Relaxed structures from a DFT study of F on O's site in amorphous In-Ga oxide (In:Ga = 2:1)

They can include metastable forms and reference structures, such as a clean host or a free molecule. Learned potentials proposed many of the starting structures, and made any amorphous part.

A periodic cell (FGa24In48O107, charge +1), relaxed in r2SCAN:
180
Lattice="13.2524 0 0 0 13.2524 0 0 0 13.2524" pbc="T T T"
O 13.157 0.93 0.143
O 9.811 6.741 0.072
O 6.645 10.913 0.136
O 10.489 2.199 0.517
Ga 12.247 2.689 0.623
O 11.967 4.616 0.567
Ga 0.526 5.257 0.623
Ga 10.15 4.99 0.735
O 11.763 11.343 0.696
In 4.076 0.245 0.806
Ga 3.779 7.522 0.832
O 4.842 9.065 0.794
O 1.756 3.916 0.923
O 9.459 9.547 0.85
O 1.129 10.136 0.882
O 3.288 11.626 1.036
O 7.374 6.836 1.247
Ga 12.428 12.921 1.236
O 8.4 12.785 1.26
O 4.473 5.925 1.41
O 2.725 1.655 1.488
In 3.714 3.886 1.612
In 9.894 11.317 1.84
O 7.561 2.547 1.948
In 9.178 7.78 1.913
In 0.698 8.317 1.948
In 9.336 1.256 2.075
O 0.776 6.241 2.116
Ga 1.766 11.365 2.061
In 6.547 11.395 2.161
O 2.846 8.266 2.308
O 12.871 2.495 2.36
Ga 5.968 6.506 2.364
O 5.389 13.19 2.392
O 9.654 5.328 2.459
O 11.064 13.222 2.479
O 11.306 7.789 2.648
O 0.54 12.724 2.566
In 1.388 1.554 3.12
O 4.678 3.05 3.217
O 8.204 10.662 3.157
Ga 4.11 9.168 3.367
In 6.257 1.587 3.457
O 5.582 7.928 3.462
In 8.251 4.266 3.588
O 6.368 5.231 3.642
O 5.207 10.643 3.592
O 2.584 10.889 3.591
O 10.045 2.653 3.728
O 0.203 9.466 3.678
O 10.883 10.797 3.79
Ga 11.878 2.909 3.88
In 1.094 5.155 3.94
Ga 11.664 9.122 3.88
O 8.626 0.349 4.043
O 8.846 7.672 3.956
In 10.78 6.223 4.108
O 12.257 4.676 4.239
In 4.078 12.347 4.217
In 12.205 12.5 4.195
O 3.328 5.532 4.286
Ga 4.847 4.46 4.445
O 2.685 0.645 4.464
O 1.594 3.197 4.471
O 12.55 1.341 4.771
O 7.452 2.763 4.81
In 8.91 11.602 4.821
O 5.722 0.176 4.902
In 7.113 8.159 4.87
O 0.874 6.921 5.028
Ga 9 1.815 5.11
O 9.377 5.138 5.238
O 3.497 8.866 5.188
In 1.556 10.205 5.275
O 11.346 7.986 5.387
F 10.621 12.571 5.735
In 2.979 2.247 5.808
In 2.824 6.953 5.754
O 0.032 11.642 5.768
O 4.662 3.481 5.951
O 6.47 9.504 6.249
O 3.198 11.515 6.153
O 6.913 6.521 6.29
O 9.108 10.053 6.316
Ga 8.638 5.917 6.692
In 4.518 9.963 6.747
O 8.185 12.409 6.713
In 6.167 0.203 6.841
In 12.792 1.409 6.823
O 9.789 1.762 6.768
In 13.097 7.564 6.774
Ga 10.246 8.717 6.757
O 1.359 8.992 7.011
O 4.181 1.091 7.263
O 1.541 1.427 7.374
O 3.998 6.586 7.412
Ga 7.55 10.636 7.352
Ga 9.743 0.028 7.508
O 12.21 3.286 7.477
O 1.395 5.844 7.466
O 9.209 7.464 7.579
O 5.765 11.589 7.638
O 11.826 9.18 7.673
In 12.523 11.385 7.703
In 2.758 12.838 7.701
O 11.933 6.144 7.812
Ga 5.792 6.459 7.762
O 11.653 0.079 7.905
O 6.925 1.765 7.862
In 5.156 2.974 7.962
Ga 13.176 4.81 7.962
O 9.182 4.872 8.141
O 3.169 3.784 8.295
In 10.303 3.105 8.395
O 6.17 4.757 8.357
O 1.191 11.574 8.614
Ga 2.869 5.669 8.669
O 3.919 9.77 8.721
In 1.836 9.52 9.063
O 7.474 10.165 9.114
O 6.086 7.583 9.171
O 11.088 11.046 9.189
O 9.108 13.248 9.206
In 1.837 2.598 9.32
In 10.488 6.142 9.391
O 0.615 4.285 9.585
O 2.369 7.569 9.726
In 8.02 8.253 9.712
Ga 11.52 9.336 9.669
In 5.431 11.032 9.68
O 3.557 12.659 9.666
In 7.449 1.151 9.809
O 8.766 2.816 9.813
In 7.617 4.541 9.751
O 10.178 8.139 9.967
O 5.517 2.397 10.102
O 0.814 1.048 10.206
O 3.915 5.66 10.23
O 0.008 9.01 10.188
O 11.042 4.057 10.306
O 8.508 6.262 10.506
In 10.548 12.466 10.545
In 4.422 7.706 10.574
O 6.276 12.763 10.583
In 1.647 12.41 10.678
O 12.114 6.375 10.832
In 4.485 0.8 11
O 11.027 1.185 10.978
O 2.971 2.716 11.111
Ga 12.77 4.563 11.077
In 4.6 4.056 11.25
O 4.879 9.816 11.347
In 1.042 7.421 11.37
O 1.816 10.473 11.402
O 12.771 12.272 11.376
Ga 12.741 0.992 11.493
O 6.644 4.453 11.649
In 9.805 2.705 11.729
O 11.065 9.69 11.729
O 7.916 8.884 11.805
O 9.149 11.754 11.886
O 8.05 1.476 11.984
O 13.088 2.931 12.097
O 0.895 5.484 12.115
O 2.795 0.28 12.245
O 5.804 7.354 12.157
In 11.236 7.645 12.21
Ga 9.278 10.001 12.329
In 7.601 6.244 12.463
O 2.846 7.903 12.529
In 13.005 10.38 12.457
In 7.392 12.733 12.563
Ga 6.173 9.195 12.658
In 1.879 2.206 12.822
O 5.661 0.793 12.865
O 8.858 4.24 12.927
In 3.239 10.069 12.873
O 13.09 8.15 13.074
In 6.846 2.78 13.169
O 4.8 3.335 13.232

A periodic cell (FGa24In48O107, charge +1), relaxed in HSE06:
180
Lattice="13.2524 0 0 0 13.2524 0 0 0 13.2524" pbc="T T T"
O 9.817 6.728 0.113
O 6.647 10.935 0.134
O 13.144 0.939 0.155
O 10.479 2.24 0.525
Ga 12.243 2.698 0.628
O 11.97 4.629 0.586
Ga 0.536 5.258 0.635
O 11.748 11.362 0.689
In 4.081 0.244 0.791
Ga 10.136 4.96 0.751
Ga 3.832 7.538 0.833
O 4.865 9.088 0.77
O 1.789 3.932 0.888
O 9.462 9.542 0.852
O 1.113 10.149 0.923
O 3.279 11.635 1.016
O 7.379 6.805 1.246
O 8.444 12.798 1.216
Ga 12.424 12.928 1.248
O 4.489 5.934 1.42
O 2.728 1.654 1.462
In 3.737 3.897 1.574
In 9.894 11.321 1.83
O 7.548 2.521 1.921
In 9.154 7.785 1.92
In 0.78 8.318 1.967
In 9.335 1.258 2.069
O 0.792 6.24 2.133
Ga 1.776 11.385 2.064
In 6.539 11.403 2.151
O 2.896 8.275 2.308
O 12.883 2.502 2.36
Ga 5.985 6.494 2.379
O 5.392 13.194 2.374
O 9.642 5.283 2.474
O 11.067 13.228 2.486
O 0.539 12.734 2.566
O 11.253 7.774 2.662
In 1.405 1.575 3.095
O 8.209 10.716 3.135
O 4.672 3.075 3.192
In 6.242 1.601 3.431
Ga 4.135 9.162 3.392
O 5.604 7.931 3.458
In 8.238 4.274 3.613
O 5.192 10.663 3.573
O 2.571 10.904 3.601
O 10.053 2.64 3.726
O 6.353 5.224 3.662
O 0.218 9.396 3.7
O 10.907 10.792 3.766
Ga 11.881 2.906 3.878
O 8.796 7.654 3.945
Ga 11.669 9.109 3.87
O 8.615 0.351 4.024
In 1.091 5.154 3.963
In 10.768 6.213 4.099
O 12.252 4.676 4.23
In 4.066 12.356 4.21
In 12.208 12.513 4.196
O 3.314 5.551 4.329
O 2.685 0.656 4.431
Ga 4.813 4.458 4.45
O 1.606 3.198 4.459
O 12.546 1.352 4.789
O 7.453 2.751 4.782
In 8.918 11.617 4.805
O 5.689 0.211 4.881
In 7.093 8.113 4.903
Ga 9.003 1.808 5.09
O 0.869 6.873 5.095
O 9.372 5.143 5.239
O 3.511 8.865 5.199
In 1.55 10.211 5.276
O 11.336 7.983 5.382
F 10.608 12.618 5.685
In 2.961 2.22 5.805
In 2.811 6.971 5.79
O 0.012 11.617 5.758
O 4.631 3.461 5.946
O 3.19 11.531 6.145
O 6.476 9.519 6.221
O 6.888 6.484 6.301
O 9.134 10.107 6.319
Ga 8.639 5.931 6.686
Ga 10.245 8.741 6.749
In 4.532 10 6.72
O 8.181 12.432 6.688
In 6.154 0.208 6.807
In 12.779 1.431 6.832
O 9.763 1.788 6.767
In 13.069 7.574 6.787
O 1.365 8.969 6.99
O 4.162 1.076 7.248
Ga 7.554 10.651 7.325
O 1.523 1.418 7.381
O 3.996 6.552 7.419
Ga 9.729 0.053 7.49
O 12.198 3.301 7.489
O 1.393 5.842 7.541
O 9.152 7.505 7.491
O 5.776 11.605 7.611
O 11.829 9.21 7.651
In 12.529 11.385 7.704
In 2.754 12.829 7.712
Ga 5.785 6.429 7.779
O 11.639 0.067 7.861
O 6.892 1.744 7.861
O 11.933 6.168 7.865
In 5.142 2.954 7.954
Ga 13.162 4.825 8.005
O 9.186 4.917 8.158
O 3.167 3.746 8.321
In 10.287 3.146 8.381
O 6.153 4.731 8.386
O 1.194 11.557 8.613
Ga 2.893 5.62 8.67
O 3.915 9.831 8.671
In 1.853 9.505 9.028
O 7.439 10.159 9.078
O 6.085 7.561 9.176
O 9.11 13.25 9.193
In 1.818 2.589 9.344
O 11.184 11.045 9.254
In 10.469 6.171 9.44
O 0.583 4.255 9.614
In 8.006 8.272 9.708
Ga 11.548 9.307 9.685
In 5.442 11.026 9.653
O 3.535 12.667 9.67
In 7.445 1.148 9.792
O 8.755 2.819 9.789
In 7.624 4.551 9.754
O 2.441 7.626 9.774
O 10.132 8.191 9.834
O 5.497 2.366 10.095
O 0.041 8.93 10.136
O 0.81 1.038 10.231
O 3.898 5.639 10.248
O 11.027 4.035 10.311
O 8.493 6.277 10.516
In 10.535 12.47 10.531
In 4.449 7.677 10.593
O 6.281 12.753 10.564
In 1.642 12.396 10.687
O 12.019 6.361 10.893
In 4.493 0.772 10.997
O 11.022 1.158 11.021
O 2.958 2.722 11.118
Ga 12.743 4.568 11.098
In 4.608 4.022 11.226
O 4.884 9.817 11.324
In 1.099 7.459 11.389
O 1.79 10.473 11.446
O 12.797 12.266 11.411
Ga 12.738 0.973 11.516
O 6.644 4.441 11.633
In 9.801 2.702 11.713
O 7.916 8.908 11.787
O 11.102 9.586 11.751
O 9.165 11.713 11.861
O 8.047 1.47 11.957
O 13.088 2.939 12.117
O 0.846 5.538 12.122
O 2.806 0.286 12.236
O 5.822 7.362 12.164
Ga 9.315 9.966 12.321
In 11.322 7.599 12.365
In 7.592 6.22 12.466
In 13.008 10.396 12.499
In 7.417 12.721 12.545
O 2.868 7.915 12.562
Ga 6.186 9.22 12.635
O 5.667 0.77 12.849
In 1.878 2.204 12.813
O 8.859 4.241 12.906
In 3.256 10.074 12.863
O 13.161 8.161 13.109
In 6.848 2.753 13.152
O 4.825 3.338 13.214

A periodic cell (FGa24In48O107, charge -1), relaxed in r2SCAN:
180
Lattice="13.2524 0 0 0 13.2524 0 0 0 13.2524" pbc="T T T"
O 4.848 3.403 0.045
O 6.321 11.179 0.017
O 0.003 0.889 0.124
O 9.675 6.662 0.174
O 11.774 11.524 0.321
O 10.596 1.884 0.485
Ga 12.246 2.651 0.644
Ga 3.976 7.503 0.619
O 11.92 4.558 0.652
Ga 0.473 5.222 0.748
Ga 10.083 4.994 0.797
O 10.332 9.216 0.781
In 4.151 0.285 0.851
O 4.863 9.165 0.897
O 1.162 10.256 0.861
In 9.762 11.163 0.914
O 1.752 3.918 1.008
O 3.321 11.699 1.085
O 8.393 12.774 1.124
Ga 12.399 12.947 1.248
O 7.348 6.894 1.324
O 4.471 5.899 1.403
O 2.755 1.655 1.562
In 3.73 3.856 1.696
In 9.076 8.04 1.929
In 0.91 8.342 1.851
O 7.582 2.554 1.969
In 9.367 1.149 2.075
In 6.55 11.292 2.067
Ga 1.787 11.444 2.085
O 0.713 6.26 2.198
O 2.964 8.21 2.243
O 8.325 10.21 2.281
O 12.85 2.396 2.372
Ga 5.944 6.454 2.372
O 11.026 13.03 2.486
O 5.414 13.155 2.498
O 9.671 5.136 2.552
O 0.502 12.708 2.577
O 11.172 7.547 2.805
In 1.363 1.458 3.197
O 4.736 3.057 3.319
Ga 4.175 9.092 3.345
In 6.285 1.568 3.478
O 5.547 7.801 3.547
In 8.247 4.075 3.555
O 5.275 10.584 3.573
O 2.596 10.908 3.6
O 6.44 5.227 3.668
O 0.298 9.307 3.652
O 8.264 0.506 3.81
O 10.02 2.438 3.826
Ga 11.841 2.763 3.905
Ga 11.802 8.844 3.935
In 1.12 5.118 3.986
O 8.676 8.102 4.022
O 10.935 10.447 4
In 10.817 6.011 4.167
In 12.024 12.309 4.221
O 12.296 4.508 4.319
In 4.132 12.266 4.25
O 3.399 5.507 4.358
O 2.818 0.636 4.483
O 1.652 3.16 4.452
In 8.9 10.176 4.516
Ga 4.952 4.476 4.564
O 12.636 1.249 4.756
O 7.368 2.757 4.929
Ga 7.676 12.334 4.873
O 0.937 6.857 5.082
In 6.967 7.629 5.066
O 5.917 13.144 5.053
O 9.303 5.023 5.209
O 3.53 8.885 5.166
Ga 8.851 1.702 5.291
In 1.598 10.152 5.273
O 11.411 7.755 5.511
O 0.072 11.598 5.708
F 10.505 12.641 5.659
In 3.007 2.266 5.821
In 2.893 6.979 5.778
O 4.646 3.521 6.069
O 3.254 11.481 6.193
O 6.627 5.928 6.296
O 8.224 0.071 6.395
O 6.319 8.973 6.481
Ga 8.481 5.658 6.679
O 9.249 9.985 6.672
In 12.812 1.474 6.8
O 9.995 1.954 6.788
O 8.693 7.47 6.762
In 13.199 7.52 6.838
In 4.551 9.921 6.846
Ga 10.345 8.524 6.92
O 1.554 8.908 7.019
In 6.113 0.158 7.117
O 4.196 1.111 7.274
Ga 9.843 0.141 7.429
O 1.569 1.477 7.376
O 1.369 5.847 7.528
O 3.951 6.621 7.521
O 12.322 3.305 7.642
O 12.114 9.244 7.598
In 12.542 11.384 7.644
O 5.764 11.496 7.745
In 2.753 12.872 7.677
O 11.725 0.083 7.844
Ga 5.738 6.388 7.875
O 6.845 1.855 7.954
O 11.941 6.205 8.005
In 5.128 3.057 8.086
Ga 13.169 4.87 8.122
In 7.756 9.02 8.057
O 9.208 5.005 8.23
In 10.36 3.239 8.444
O 3.16 3.872 8.423
O 1.233 11.587 8.582
O 6.13 4.788 8.686
Ga 2.793 5.769 8.793
O 10.066 8.217 8.806
O 3.944 9.655 8.859
O 9.121 0.02 9.117
O 6.22 7.693 9.054
In 1.8 9.543 9.093
O 11.096 11.061 9.129
In 1.822 2.712 9.425
Ga 11.443 9.297 9.527
In 10.466 6.29 9.61
O 3.597 12.754 9.655
In 7.52 1.264 9.821
O 0.653 4.445 9.757
O 2.213 7.577 9.771
O 7.558 10.166 9.78
In 5.457 11.106 9.763
O 8.821 2.92 9.853
In 7.72 4.705 9.945
O 0.851 1.121 10.23
O 5.526 2.522 10.229
O 3.928 5.819 10.299
O 13.155 9.181 10.329
O 11.08 4.138 10.385
In 4.486 7.892 10.397
In 10.531 12.452 10.487
In 1.714 12.483 10.638
O 6.283 12.896 10.554
O 8.675 6.356 10.7
O 11.059 1.159 10.921
In 4.501 0.916 11.05
O 11.977 6.572 11.087
O 2.971 2.846 11.219
Ga 12.718 4.667 11.213
O 10.492 9.312 11.188
Ga 8.715 9.88 11.188
O 12.831 12.292 11.212
In 4.636 4.209 11.339
In 0.926 7.473 11.441
O 4.818 9.89 11.384
O 1.892 10.548 11.361
Ga 12.763 0.975 11.502
In 9.887 2.656 11.759
O 6.681 4.674 11.804
O 8.067 1.512 11.949
O 9.121 11.613 11.886
O 13.062 2.948 12.14
O 2.843 0.324 12.261
O 0.807 5.557 12.252
O 5.487 7.426 12.28
In 13.118 10.439 12.312
O 7.82 8.841 12.414
In 7.549 6.627 12.464
In 7.354 12.824 12.501
In 11.089 7.886 12.611
O 2.686 8.024 12.657
Ga 6.069 9.341 12.73
O 5.686 0.911 12.909
In 1.881 2.213 12.894
In 3.199 10.129 12.945
O 8.943 4.003 13.03
O 13.079 8.335 13.104
In 6.934 2.918 13.191

A periodic cell (FGa24In48O107, charge -1), relaxed in HSE06:
180
Lattice="13.2524 0 0 0 13.2524 0 0 0 13.2524" pbc="T T T"
O 4.895 3.425 0.034
O 6.354 11.175 0.005
O 13.242 0.889 0.14
O 9.671 6.659 0.172
O 11.765 11.518 0.353
O 10.591 1.926 0.492
Ga 3.999 7.513 0.626
Ga 12.247 2.657 0.655
O 11.927 4.565 0.66
Ga 0.484 5.219 0.75
Ga 10.083 4.991 0.787
O 10.282 9.211 0.754
In 4.143 0.278 0.853
O 4.874 9.184 0.873
O 1.155 10.251 0.899
In 9.732 11.154 0.86
O 1.786 3.934 0.987
O 3.311 11.697 1.083
O 8.478 12.814 1.054
O 7.34 6.914 1.313
Ga 12.405 12.94 1.27
O 4.487 5.912 1.412
O 2.759 1.659 1.543
In 3.758 3.863 1.66
In 0.957 8.334 1.847
In 9.061 8.052 1.931
O 7.591 2.554 1.952
In 9.39 1.153 2.072
In 6.479 11.212 2.053
Ga 1.795 11.441 2.106
O 0.724 6.258 2.202
O 2.997 8.215 2.27
O 8.303 10.244 2.255
O 12.873 2.413 2.378
Ga 5.959 6.453 2.386
O 9.669 5.11 2.543
O 5.421 13.125 2.483
O 11.069 13.087 2.526
O 0.524 12.717 2.58
O 11.128 7.553 2.824
In 1.382 1.47 3.182
O 4.742 3.042 3.279
In 6.298 1.553 3.434
Ga 4.173 9.064 3.405
In 8.242 4.074 3.55
O 5.561 7.791 3.569
O 5.244 10.571 3.588
O 2.582 10.914 3.63
O 6.428 5.197 3.652
O 0.316 9.24 3.671
O 8.259 0.513 3.782
O 10.027 2.437 3.831
Ga 11.849 2.753 3.908
Ga 11.807 8.835 3.943
In 1.118 5.107 3.988
O 8.643 8.152 4.009
O 10.958 10.447 4.005
In 10.821 5.995 4.148
In 12.026 12.323 4.239
O 12.295 4.507 4.303
In 4.124 12.265 4.261
O 3.398 5.496 4.359
O 2.833 0.645 4.456
O 1.659 3.156 4.453
Ga 4.935 4.442 4.539
In 8.923 10.203 4.504
O 12.64 1.263 4.783
O 7.364 2.745 4.895
Ga 7.684 12.345 4.85
O 5.919 13.132 5.032
O 0.95 6.793 5.145
In 6.975 7.669 5.086
O 9.292 5.051 5.19
O 3.525 8.868 5.206
Ga 8.85 1.704 5.273
In 1.586 10.145 5.286
O 11.419 7.748 5.518
F 10.485 12.666 5.633
O 0.058 11.579 5.71
In 2.994 2.242 5.823
In 2.903 6.954 5.78
O 4.625 3.505 6.056
O 3.249 11.487 6.201
O 6.646 5.961 6.291
O 8.219 0.09 6.374
O 6.32 9.017 6.476
Ga 8.494 5.681 6.672
O 9.252 9.986 6.663
In 12.821 1.486 6.815
O 9.968 1.974 6.793
O 8.698 7.49 6.766
In 13.193 7.516 6.857
Ga 10.356 8.54 6.92
In 4.552 9.945 6.855
O 1.528 8.914 7.031
In 6.107 0.16 7.083
O 4.19 1.095 7.253
Ga 9.837 0.165 7.413
O 1.568 1.457 7.38
O 3.957 6.578 7.508
O 12.313 3.313 7.639
O 1.367 5.861 7.611
O 12.114 9.257 7.596
In 12.557 11.387 7.654
In 2.762 12.865 7.697
O 11.72 0.078 7.806
O 5.742 11.528 7.754
Ga 5.745 6.367 7.869
O 6.816 1.83 7.964
O 11.947 6.203 8.022
In 7.757 9.034 8.029
In 5.122 3.042 8.073
Ga 13.165 4.866 8.157
O 9.214 5.019 8.22
In 10.352 3.261 8.432
O 3.154 3.827 8.431
O 1.241 11.583 8.595
O 6.151 4.763 8.657
Ga 2.828 5.718 8.784
O 10.088 8.218 8.801
O 3.943 9.682 8.843
O 6.198 7.692 9.028
O 9.123 0.028 9.102
In 1.807 9.541 9.094
O 11.14 11.071 9.155
In 1.823 2.703 9.469
Ga 11.459 9.297 9.53
In 10.459 6.301 9.614
O 7.552 10.155 9.748
O 3.582 12.773 9.669
In 7.519 1.258 9.812
O 8.818 2.918 9.835
O 0.63 4.402 9.78
In 5.465 11.111 9.759
In 7.724 4.698 9.935
O 2.281 7.635 9.851
O 5.499 2.512 10.219
O 0.849 1.116 10.259
O 3.944 5.795 10.28
O 13.171 9.164 10.321
O 11.072 4.12 10.392
In 4.49 7.887 10.369
In 10.506 12.452 10.473
O 6.287 12.894 10.559
O 8.663 6.347 10.687
In 1.716 12.481 10.658
O 11.051 1.126 10.963
In 4.51 0.906 11.062
O 11.948 6.562 11.093
O 2.967 2.86 11.246
Ga 12.702 4.668 11.228
O 10.479 9.293 11.174
Ga 8.709 9.867 11.157
O 12.854 12.281 11.247
In 4.648 4.192 11.328
O 4.804 9.893 11.364
O 1.882 10.561 11.404
Ga 12.758 0.953 11.528
In 0.932 7.501 11.464
In 9.883 2.651 11.747
O 6.684 4.686 11.782
O 9.105 11.599 11.847
O 8.047 1.528 11.928
O 13.068 2.949 12.163
O 2.847 0.337 12.263
O 0.779 5.589 12.256
O 5.454 7.43 12.265
In 13.125 10.45 12.349
O 7.79 8.825 12.358
In 7.54 6.632 12.451
In 7.353 12.84 12.508
In 11.076 7.886 12.606
Ga 6.058 9.347 12.693
O 2.626 8.032 12.769
O 5.673 0.898 12.913
In 1.872 2.21 12.896
O 8.948 4.003 13.009
In 3.19 10.121 12.959
O 13.054 8.364 13.097
In 6.96 2.935 13.184

A periodic cell (Ga24In48O108), relaxed in r2SCAN:
180
Lattice="13.2524 0 0 0 13.2524 0 0 0 13.2524" pbc="T T T"
O 4.827 3.331 0.057
O 0.015 0.883 0.153
O 9.662 6.652 0.15
O 6.503 11.078 0.195
O 10.602 1.863 0.505
O 11.85 11.433 0.508
Ga 3.928 7.484 0.629
Ga 12.249 2.63 0.692
O 11.908 4.529 0.792
Ga 10.103 4.991 0.791
Ga 0.461 5.211 0.791
In 4.158 0.319 0.89
O 4.807 9.146 0.921
O 1.213 10.289 0.874
O 1.742 3.912 1.031
O 9.827 9.278 0.97
O 3.38 11.711 1.136
O 7.284 6.866 1.318
O 8.486 12.631 1.309
Ga 12.494 12.933 1.31
O 4.438 5.885 1.413
O 2.776 1.686 1.593
In 10.064 11.185 1.609
In 3.727 3.856 1.702
In 1.024 8.326 1.78
O 7.58 2.563 1.987
In 9.368 1.185 2.077
In 9.122 7.671 2.077
Ga 1.829 11.455 2.124
O 0.742 6.262 2.22
In 6.538 11.436 2.199
O 12.9 2.355 2.4
Ga 5.865 6.513 2.397
O 3.013 8.149 2.358
O 5.43 0.002 2.542
O 9.577 5.392 2.525
O 11.053 13.045 2.518
O 0.571 12.736 2.632
O 11.229 7.464 2.801
In 1.427 1.461 3.222
O 4.714 3.095 3.349
In 8.169 4.22 3.43
Ga 4.181 9.143 3.376
In 6.26 1.666 3.557
O 5.604 7.89 3.562
O 0.386 9.246 3.62
O 11.001 10.416 3.601
O 5.252 10.64 3.619
O 2.625 10.881 3.627
O 10.107 2.645 3.687
O 6.377 5.271 3.652
O 8.016 11.194 3.711
Ga 11.907 8.796 3.849
Ga 11.941 2.792 3.922
O 8.384 0.741 3.97
In 1.185 5.136 3.998
O 8.681 8.335 4.028
In 10.887 5.989 4.256
In 4.12 12.289 4.329
O 12.36 4.529 4.357
O 3.402 5.52 4.383
In 11.932 12.404 4.382
O 2.832 0.656 4.547
O 1.63 3.157 4.505
Ga 4.947 4.494 4.607
O 12.579 1.259 4.833
O 7.386 2.949 4.911
In 9.376 10.213 4.939
Ga 7.735 12.559 4.883
O 5.937 0 5.051
O 0.952 6.848 5.128
In 7.003 7.801 5.106
Ga 9.004 2.092 5.155
O 9.3 5.002 5.183
O 3.586 8.887 5.217
In 1.605 10.118 5.283
O 11.434 7.813 5.493
O 10.235 12.227 5.557
O 0.002 11.449 5.703
In 2.911 7.003 5.783
In 2.978 2.286 5.903
O 4.66 3.507 6.092
O 3.206 11.45 6.204
O 6.613 6.02 6.251
O 6.402 9.108 6.568
O 9.853 1.79 6.72
Ga 8.44 5.602 6.668
O 8.002 12.613 6.663
O 8.756 7.404 6.792
In 12.828 1.431 6.886
In -0.001 7.475 6.9
In 4.519 9.878 6.92
O 9.38 9.873 6.93
Ga 10.427 8.338 7.088
O 1.587 8.891 7.061
In 6.085 0.098 7.158
Ga 9.769 13.121 7.21
O 4.185 1.104 7.303
O 1.57 1.45 7.443
O 3.912 6.601 7.543
O 12.183 3.253 7.647
O 1.289 5.789 7.594
O 12.141 9.113 7.733
In 12.553 11.294 7.67
In 2.821 12.808 7.745
O 11.691 13.224 7.715
Ga 5.701 6.328 7.855
O 5.398 11.572 7.855
O 6.862 1.79 7.972
O 11.849 6.18 7.982
In 5.122 2.985 8.116
Ga 13.053 4.816 8.153
O 9.159 4.892 8.204
In 7.795 8.883 8.183
In 10.234 3.061 8.441
O 3.135 3.835 8.413
O 6.146 4.724 8.599
O 1.242 11.545 8.625
Ga 2.751 5.726 8.808
O 3.954 9.53 8.949
O 9.224 0.115 9.001
O 10.035 8.146 8.959
O 6.233 7.594 9.061
In 1.794 9.509 9.171
O 11.136 11.01 9.169
In 1.808 2.689 9.451
Ga 11.418 9.258 9.644
In 10.434 6.184 9.687
O 3.564 12.773 9.74
In 7.56 1.151 9.83
O 0.565 4.379 9.77
O 7.513 10.154 9.788
In 5.471 11.068 9.84
O 8.768 2.87 9.911
In 7.661 4.644 9.936
O 2.158 7.537 9.864
O 0.826 1.118 10.284
O 5.517 2.501 10.261
O 3.95 5.783 10.261
O 11.03 4.121 10.422
In 4.489 7.86 10.375
O 13.13 9.181 10.435
In 10.517 12.486 10.405
O 6.301 12.857 10.621
O 8.611 6.28 10.703
In 1.691 12.49 10.683
O 11.057 1.179 10.906
In 4.539 0.88 11.102
O 2.928 2.875 11.243
Ga 12.675 4.653 11.246
O 11.92 6.583 11.164
Ga 8.663 9.957 11.25
O 10.453 9.391 11.295
O 12.807 12.294 11.285
In 4.602 4.186 11.364
O 1.894 10.546 11.382
Ga 12.733 0.976 11.545
In 0.804 7.465 11.503
O 4.811 9.916 11.477
O 9.059 11.714 11.722
In 9.88 2.648 11.789
O 6.648 4.643 11.825
O 8.094 1.469 12.016
O 13.016 2.95 12.194
O 2.859 0.347 12.315
O 0.756 5.54 12.289
O 5.358 7.392 12.305
O 7.725 8.769 12.298
In 7.482 6.604 12.448
In 13.123 10.459 12.352
In 7.448 12.769 12.604
In 10.968 8.032 12.745
Ga 6.048 9.319 12.8
In 1.873 2.216 12.916
O 2.463 8.02 12.892
O 5.746 0.838 12.965
In 3.181 10.141 12.982
O 8.938 3.98 13.094
In 6.914 2.874 13.188
O 12.948 8.399 13.199
